Relaxed structures from a DFT study of one Ru atom on free-standing pristine monolayer 1H-NbS2

They can include metastable forms and reference structures, such as a clean host or a free molecule. Learned potentials proposed many of the starting structures, and made any amorphous part.

A slab (Nb16RuS32, net moment 2 μB), relaxed in rev-vdW-DF2:
49
Lattice="13.3287 0 0 -6.6643 11.543 0 0 0 17" pbc="T T F"
S 6.653 3.854 6.701
S 4.972 0.942 6.789
S 8.34 0.94 6.788
S -0.004 3.819 6.817
S 3.303 3.841 6.787
S 10.02 3.85 6.788
S -1.666 6.732 6.823
S 1.67 6.731 6.828
S 4.989 6.763 6.786
S 8.335 6.766 6.789
S -3.358 9.634 6.819
S 0.002 9.619 6.824
S 3.355 9.636 6.817
S 1.631 0.94 6.928
S 11.692 0.945 6.95
S 6.667 9.66 6.929
Nb 6.658 1.968 8.293
Nb 5.023 4.796 8.3
Nb 8.289 4.793 8.293
Nb 3.341 1.937 8.368
Nb 9.963 1.943 8.369
Nb -1.638 4.788 8.379
Nb 1.651 4.789 8.381
Nb -3.336 7.72 8.378
Nb -0.005 7.698 8.387
Nb 3.343 7.719 8.381
Nb 6.657 7.68 8.367
Nb -1.689 10.572 8.379
Nb 1.699 10.568 8.379
Nb 0.018 1.989 8.48
Nb -4.914 10.534 8.496
Nb 4.952 10.533 8.48
S 5.054 0.978 9.895
S 8.252 0.979 9.896
S 3.374 3.89 9.903
S 6.656 3.852 9.893
S 9.943 3.908 9.895
S -1.672 6.725 9.936
S 1.675 6.729 9.932
S 4.982 6.676 9.903
S 8.344 6.676 9.895
S 0.005 9.628 9.935
S 0.001 3.897 10.001
S -3.276 9.587 10.009
S 3.291 9.594 10
S 1.923 1.066 10.156
S 11.368 1.133 10.16
S 6.705 9.342 10.156
Ru 13.274 0.029 10.299

A slab (Nb16RuS32, net moment 2 μB), relaxed in rev-vdW-DF2:
49
Lattice="13.3287 0 0 -6.6643 11.543 0 0 0 17" pbc="T T F"
S -3.311 9.647 6.342
S 1.66 1.033 6.359
S 4.99 0.994 6.356
S 8.32 1.006 6.38
S 11.669 0.997 6.354
S -0.002 3.884 6.378
S 3.332 3.891 6.395
S 6.661 3.889 6.353
S 9.986 3.893 6.378
S -1.673 6.769 6.396
S 1.666 6.772 6.428
S 4.995 6.769 6.396
S 8.333 6.783 6.355
S 6.635 9.649 6.357
S -0.002 9.665 6.395
S 3.334 9.661 6.379
Nb -4.988 10.617 7.821
Nb 3.359 1.94 7.947
Nb 6.656 1.988 7.932
Nb 10.004 1.96 7.934
Nb -1.671 4.819 7.945
Nb 5.029 4.828 7.948
Nb 8.305 4.841 7.931
Nb -3.366 7.742 7.947
Nb 6.698 7.724 7.945
Nb -1.688 10.648 7.948
Nb 1.687 10.639 7.945
Nb -0.034 1.952 7.951
Nb 1.652 4.805 7.966
Nb -0.028 7.751 7.966
Nb 3.362 7.767 7.965
Nb 4.992 10.655 7.95
S 1.661 1.002 9.496
S 5.01 1.005 9.521
S 8.321 1.02 9.494
S 11.65 1.008 9.528
S -0.023 3.882 9.53
S 3.348 3.887 9.512
S 6.675 3.881 9.521
S 9.975 3.886 9.496
S -1.684 6.753 9.509
S 1.667 6.772 9.51
S 5.007 6.759 9.51
S 8.333 6.76 9.519
S -3.322 9.651 9.518
S 0.008 9.683 9.51
S 3.326 9.68 9.528
S 6.664 9.662 9.493
Ru -5 10.621 10.658

A slab (Nb16RuS32, net moment 2 μB), relaxed in rev-vdW-DF2:
49
Lattice="13.3287 0 0 -6.6643 11.543 0 0 0 17" pbc="T T F"
S 3.135 9.514 6.566
S 11.627 1.22 6.718
S 6.86 9.464 6.732
S 8.315 1.005 6.927
S 9.952 3.868 6.938
S -1.656 6.747 6.94
S 1.668 6.697 6.863
S 5.026 6.694 6.921
S 8.325 6.683 6.928
S -0.033 9.637 6.869
S 4.94 0.997 6.981
S 0.024 3.846 6.953
S 3.335 3.784 6.977
S 6.614 3.814 6.958
S -3.327 9.638 6.957
S 1.588 0.92 7.155
Nb 4.99 10.586 7.589
Nb 0.059 7.716 8.446
Nb 3.351 7.691 8.372
Nb 1.663 10.599 8.379
Nb 6.649 1.915 8.545
Nb 10.057 1.981 8.52
Nb -1.687 4.786 8.485
Nb 1.687 4.833 8.496
Nb 4.985 4.799 8.542
Nb 8.286 4.792 8.487
Nb -3.367 7.679 8.487
Nb 6.74 7.705 8.515
Nb -1.637 10.593 8.497
Nb 3.297 1.914 8.564
Nb -0.178 2.023 8.601
Nb -5.009 10.383 8.603
S 3.631 9.795 9.691
Ru 5.73 11.019 9.851
S 8.368 0.915 10.037
S -1.621 6.767 10.006
S 1.743 6.802 10.014
S 4.972 6.789 10.032
S 0.095 9.648 10.015
S 4.96 0.939 10.097
S 3.296 3.833 10.1
S 6.645 3.835 10.092
S 9.944 3.919 10.065
S 0.028 3.962 10.079
S 8.357 6.654 10.071
S -3.226 9.585 10.077
S 1.206 0.702 10.251
S 11.537 1.514 10.434
S 7.064 9.248 10.42

A slab (Nb16RuS32, net moment 2 μB), relaxed in rev-vdW-DF2:
49
Lattice="13.3287 0 0 -6.6643 11.543 0 0 0 17" pbc="T T F"
S 7.019 9.406 6.416
S 3.053 9.57 6.543
S 4.932 6.572 6.669
S 8.446 6.592 6.748
S 1.642 6.731 6.833
S -3.26 9.649 6.813
S 6.636 3.725 6.879
S 3.288 3.751 6.92
S -1.62 6.746 6.853
S -0.017 9.691 6.901
S 1.526 1.037 6.978
S 4.943 0.995 6.981
S 8.405 0.997 7.026
S 10.043 3.765 7.02
S -0.015 3.869 6.97
S 11.684 0.892 7.545
Nb 5.106 9.933 7.57
Nb 6.631 7.47 8.172
Nb 3.414 7.667 8.288
Nb -4.961 10.518 8.343
Nb 4.994 4.781 8.397
Nb 8.262 4.788 8.416
Nb -3.327 7.715 8.359
Nb 0.028 7.736 8.429
Nb 3.204 1.882 8.528
Nb 6.646 1.919 8.543
Nb -1.669 4.928 8.498
Nb 1.71 4.885 8.462
Nb -1.693 10.583 8.486
Nb 1.69 10.592 8.454
Nb 0.035 2.197 8.733
Nb 9.917 2.018 8.797
Ru 5.704 11.336 9.6
S 6.769 9.336 9.736
S 3.65 9.81 9.749
S 5.011 6.715 9.887
S 8.303 6.748 9.885
S 3.324 3.849 10.016
S 6.617 3.853 10.024
S -1.673 6.864 10.002
S 1.756 6.878 9.959
S -3.374 9.587 9.97
S 0.037 9.67 10.012
S 4.914 0.953 10.067
S 0.055 4.146 10.13
S 9.933 4.091 10.108
S 1.326 0.667 10.188
S 8.276 0.897 10.173
S 11.579 1.71 10.584

A slab (Nb16RuS32, net moment 2 μB), relaxed in rev-vdW-DF2:
49
Lattice="13.3287 0 0 -6.6643 11.543 0 0 0 17" pbc="T T F"
S 3.565 3.64 6.098
S 1.553 6.941 6.24
S 1.601 0.845 6.364
S 5.003 0.873 6.418
S 11.625 0.893 6.443
S 5.022 6.706 6.402
S 8.385 0.943 6.506
S 6.794 3.788 6.455
S 8.376 6.681 6.534
S 6.693 9.543 6.502
S -0.074 9.589 6.507
S 3.339 9.573 6.464
S -3.379 9.54 6.56
S 10.148 3.85 6.729
S -1.683 6.575 6.726
S -0.015 3.77 7.275
Nb 2.091 4.94 7.328
Nb 3.279 1.792 7.895
Nb 5.082 4.758 7.922
Ru -0.028 1.515 7.993
Nb 6.634 1.849 8.014
Nb 3.339 7.61 7.964
Nb 1.645 10.529 8.026
Nb 5.008 10.545 8.01
Nb 10.053 1.829 8.128
Nb 8.331 4.785 8.122
Nb 6.664 7.605 8.05
Nb -0.009 7.699 8.095
Nb -5.037 10.622 8.079
Nb -1.735 10.594 8.072
Nb -3.385 7.659 8.171
Nb -1.776 4.833 8.591
S 3.293 3.858 9.332
S 1.601 6.425 9.395
Nb 0.915 3.501 9.533
S 8.291 0.898 9.607
S 11.688 0.854 9.63
S 4.909 0.997 9.572
S 6.609 3.787 9.581
S 4.958 6.658 9.55
S 3.311 9.515 9.55
S -0.033 9.61 9.623
S 6.647 9.552 9.593
S 1.607 1.105 9.689
S 8.268 6.697 9.693
S -3.396 9.641 9.654
S 9.807 3.685 9.808
S -1.671 6.915 9.823
S -0.736 4.181 10.902

A slab (Nb16RuS32, net moment 2 μB), relaxed in rev-vdW-DF2:
49
Lattice="13.3287 0 0 -6.6643 11.543 0 0 0 17" pbc="T T F"
S 1.862 0.849 6.718
S 11.46 0.853 6.716
S -0.007 4.078 6.715
S 5.002 0.989 6.836
S 8.323 0.989 6.839
S 6.663 3.858 6.824
S -1.694 6.726 6.839
S 1.692 6.723 6.835
S 5.003 6.731 6.824
S 8.321 6.729 6.824
S -3.355 9.602 6.836
S 3.354 9.603 6.836
S 3.296 3.827 6.879
S 10.028 3.828 6.878
S -0.003 9.621 6.871
S 6.665 9.661 6.879
Ru -0.002 1.925 7.459
Nb 3.298 1.865 8.431
Nb 6.661 1.939 8.386
Nb 10.024 1.867 8.432
Nb -1.604 4.813 8.432
Nb 1.597 4.81 8.429
Nb 4.994 4.812 8.391
Nb 8.328 4.811 8.392
Nb 0.006 7.635 8.394
Nb -3.347 7.691 8.386
Nb 3.341 7.691 8.385
Nb 6.661 7.698 8.391
Nb -4.964 10.639 8.431
Nb -1.719 10.61 8.394
Nb 1.72 10.605 8.394
Nb 4.964 10.642 8.43
Nb -0.003 1.926 9.703
S -0.003 9.62 9.91
S 5.037 0.981 9.959
S 8.287 0.981 9.957
S 3.327 3.845 9.957
S 9.998 3.846 9.961
S 6.662 3.858 9.956
S 5.004 6.731 9.955
S 8.32 6.729 9.956
S -1.705 6.761 9.957
S 1.704 6.757 9.959
S -3.33 9.575 9.96
S 3.331 9.575 9.959
S 6.664 9.626 9.958
S 1.968 0.788 10.284
S 11.354 0.789 10.285
S -0.004 4.202 10.283

A slab (Nb16RuS32, net moment 2 μB), relaxed in rev-vdW-DF2:
49
Lattice="13.3287 0 0 -6.6643 11.543 0 0 0 17" pbc="T T F"
S 6.821 9.334 6.272
S 3.064 9.486 6.328
S -3.233 9.448 6.547
S 4.998 6.524 6.627
S -0.05 9.555 6.634
S 11.588 0.936 6.738
S 4.974 0.962 6.704
S 8.342 6.51 6.676
S 1.575 6.633 6.675
S 1.515 0.903 6.795
S 8.399 1.046 6.807
S 3.222 3.813 6.849
S 6.64 3.8 6.842
S -1.623 6.509 6.854
S 10.119 3.775 7.066
S -0.004 3.653 7.546
Nb 4.994 10.206 7.498
Nb -4.891 10.39 8.03
Nb 6.655 7.614 8.091
Nb 3.349 7.654 8.065
Nb 1.618 10.564 8.131
Nb -3.366 7.582 8.212
Nb -1.671 10.551 8.199
Nb 3.337 1.835 8.298
Nb -0.004 7.696 8.274
Nb 6.615 1.876 8.35
Nb 4.908 4.774 8.365
Nb 8.293 4.793 8.425
Ru -0.206 0.624 8.493
Nb 1.734 5 8.483
Nb 10.165 1.853 8.577
Nb -1.737 4.867 8.761
S 3.467 9.739 9.453
S 6.476 9.857 9.463
S 4.989 6.817 9.733
S -3.374 9.55 9.712
Nb 0.57 2.773 9.816
S 8.226 6.808 9.821
S 0.023 9.661 9.774
S 1.792 0.668 9.941
S 4.961 0.863 9.861
S 8.332 0.878 9.874
S 6.578 3.801 9.926
S -1.724 7.008 9.945
S 1.795 6.99 9.864
S 3.12 3.646 10.044
S 9.865 3.873 10.136
S 11.849 1.399 10.319
S -0.092 4.739 10.728

A slab (Nb16RuS32, net moment 2 μB), relaxed in rev-vdW-DF2:
49
Lattice="13.3287 0 0 -6.6643 11.543 0 0 0 17" pbc="T T F"
S 11.667 0.989 6.342
S 3.312 9.601 6.342
S 1.651 0.965 6.353
S 4.998 0.966 6.36
S 8.335 0.959 6.365
S 0.008 3.845 6.377
S 3.329 3.849 6.377
S 6.661 3.846 6.359
S 9.992 3.851 6.403
S -1.672 6.737 6.432
S 1.672 6.728 6.377
S 4.989 6.744 6.353
S 8.326 6.737 6.38
S -3.339 9.622 6.379
S -0.006 9.622 6.404
S 6.684 9.607 6.362
Nb 4.978 10.593 7.822
Nb 0.01 1.912 7.95
Nb 3.338 1.916 7.93
Nb 6.648 1.934 7.928
Nb 1.674 4.805 7.946
Nb 5.007 4.808 7.93
Nb 8.291 4.806 7.94
Nb 3.347 7.692 7.949
Nb 6.625 7.671 7.942
Nb -4.996 10.627 7.942
Nb -1.684 10.616 7.941
Nb 9.996 1.885 7.95
Nb -1.637 4.761 7.965
Nb -3.373 7.72 7.961
Nb 0.056 7.694 7.965
Nb 1.701 10.6 7.95
S 1.674 0.975 9.52
S 5 0.979 9.507
S 8.316 0.97 9.51
S 11.672 0.976 9.52
S 0.023 3.844 9.529
S 3.343 3.842 9.494
S 6.65 3.839 9.507
S 9.968 3.852 9.5
S -1.675 6.738 9.502
S 1.681 6.715 9.529
S 4.991 6.721 9.52
S 8.312 6.724 9.515
S -3.333 9.64 9.517
S -0.019 9.641 9.5
S 3.324 9.603 9.521
S 6.654 9.625 9.483
Ru 4.994 10.583 10.658

A slab (Nb16RuS32, net moment 2 μB), relaxed in rev-vdW-DF2:
49
Lattice="13.3287 0 0 -6.6643 11.543 0 0 0 17" pbc="T T F"
S 1.838 0.9 6.29
S -0.036 4.032 6.318
S 3.146 9.542 6.318
S 6.797 9.485 6.288
S 3.453 3.811 6.444
S 5.081 6.63 6.441
S 1.628 6.746 6.412
S -1.721 6.722 6.513
S -3.322 9.602 6.496
S -0.025 9.657 6.516
S 5.085 0.966 6.59
S 6.743 3.791 6.606
S 8.363 6.64 6.589
S 8.418 0.999 6.739
S 10 3.738 6.74
S 11.685 0.938 7.059
Nb 0.373 2.123 7.68
Nb 5.006 10.142 7.677
Nb 1.757 4.803 7.925
Nb 3.376 7.604 7.924
Nb 3.332 1.94 8.048
Nb -0.043 7.707 8.023
Nb 6.64 7.668 8.046
Nb -5.011 10.579 8.001
Nb -1.631 4.836 8.108
Nb 5.01 4.793 8.09
Nb -3.339 7.731 8.108
Nb 1.655 10.524 8.108
Nb -1.711 10.553 8.108
Nb 6.677 1.94 8.229
Nb 8.314 4.775 8.229
Nb 10.013 1.903 8.483
Ru 12.47 0.484 9.291
S 0.105 3.845 9.49
S 1.677 6.718 9.506
S 3.379 9.513 9.49
S 1.506 0.949 9.612
S 3.323 3.841 9.601
S 4.99 6.729 9.601
S -3.418 9.657 9.647
S 6.585 9.746 9.61
S 4.926 0.937 9.677
S -1.653 6.759 9.653
S 8.307 6.793 9.676
S -0.024 9.581 9.65
S 8.229 0.8 9.809
S 6.627 3.859 9.769
S 10.077 4.001 9.808
S 11.04 1.313 10.712
